Relaxed point defects in Sr2Zn2I (R-3m)

Each is one defect in a periodic cell, named by the atoms that it adds and removes. Nearby atoms may have rearranged, and its site needn't be the most stable one. Unless it was free, the lattice is the bulk crystal's, which may come from another functional.

One Zn vacancy (I10Sr20Zn19), relaxed in r2SCAN+rVV10:
49
Lattice="4.4461 5.1339 8.9401 11.1152 -3.8504 0 -4.4461 10.2677 -8.9401" pbc="T T T"
I 6.671 6.422 -8.872
Sr 2.198 8.997 -6.557
Sr 4.456 5.139 -6.47
Sr -2.243 8.999 -6.455
Zn 6.673 3.729 -4.501
Zn 2.22 3.841 -4.495
Zn 0.016 7.704 -4.498
Zn 4.33 7.767 -4.503
Zn -2.114 11.623 -4.5
Zn -2.197 6.412 -4.443
Zn 2.209 6.41 -4.447
Zn 0.013 10.262 -4.442
Zn 4.44 10.283 -4.443
Sr 4.461 5.145 -2.481
Sr 8.873 5.15 -2.486
Sr 6.662 8.957 -2.476
Sr 6.677 1.26 -2.38
Sr 0.001 5.129 -2.428
Sr 2.204 9.001 -2.387
Sr 0.021 12.848 -2.377
I 4.431 -0.004 0.004
I 8.906 -0.003 0.009
I 11.097 3.847 -0.017
I 2.228 3.859 -0.009
I 6.677 3.872 -0.013
I 4.457 7.689 -0.008
I 8.875 7.698 -0.006
I 6.675 11.528 -0.011
I 2.235 11.562 0.014
Sr 4.47 2.591 2.383
Sr 8.89 2.569 2.427
Sr 2.224 6.414 2.419
Sr 6.67 6.414 2.43
Sr 11.119 6.392 2.378
Sr 4.449 10.262 2.423
Sr 11.113 -1.299 2.469
Zn 6.653 1.285 4.442
Zn 11.11 1.284 4.445
Zn 8.909 5.144 4.449
Zn 2.215 8.988 4.443
Zn 13.331 0.015 4.502
Zn 6.677 3.849 4.503
Zn 11.117 3.85 4.494
Zn 4.44 5.115 4.454
Zn 4.441 7.694 4.496
Zn 8.885 7.69 4.5
Sr 8.895 2.565 6.517
Sr 13.337 2.564 6.523
Sr 6.668 6.415 6.519

One I vacancy (I9Sr20Zn20), relaxed in r2SCAN+rVV10:
49
Lattice="4.4461 5.1339 8.9401 11.1152 -3.8504 0 -4.4461 10.2677 -8.9401" pbc="T T T"
Sr -2.233 8.992 -6.552
Sr 4.452 5.134 -6.55
Sr 2.224 8.988 -6.527
Zn 8.894 2.567 -4.456
Zn 6.665 3.837 -4.509
Zn 2.224 3.854 -4.494
Zn 2.223 6.419 -4.459
Zn 6.669 6.416 -4.525
Zn -0.007 7.703 -4.506
Zn 4.433 7.707 -4.507
Zn 4.448 10.268 -4.451
Zn -2.216 11.555 -4.502
Zn 0.002 10.271 -4.448
Sr 6.671 1.291 -2.419
Sr 0.005 5.142 -2.421
Sr 4.448 5.137 -2.447
Sr 8.889 5.127 -2.447
Sr 2.221 8.977 -2.428
Sr 6.665 8.981 -2.439
Sr -0.005 12.843 -2.394
I 4.468 0.004 0
I 8.888 0.025 0
I 2.249 3.881 0.01
I 6.66 3.866 0.001
I 0 7.701 0
I 4.455 7.685 -0.001
I 8.866 7.67 -0.01
I 2.227 11.526 0
I 6.648 11.547 0
Sr 11.12 -1.291 2.394
Sr 4.45 2.57 2.439
Sr 8.894 2.574 2.428
Sr 2.226 6.425 2.447
Sr 6.667 6.414 2.447
Sr 11.111 6.41 2.421
Sr 4.445 10.26 2.419
Zn 11.113 1.28 4.448
Zn 13.331 -0.004 4.502
Zn 6.668 1.284 4.451
Zn 6.682 3.845 4.507
Zn 11.123 3.849 4.506
Zn 4.447 5.135 4.525
Zn 8.892 5.132 4.459
Zn 4.45 7.714 4.509
Zn 8.891 7.697 4.494
Zn 2.221 8.984 4.456
Sr 8.891 2.563 6.527
Sr 6.663 6.417 6.55
Sr 13.348 2.559 6.552
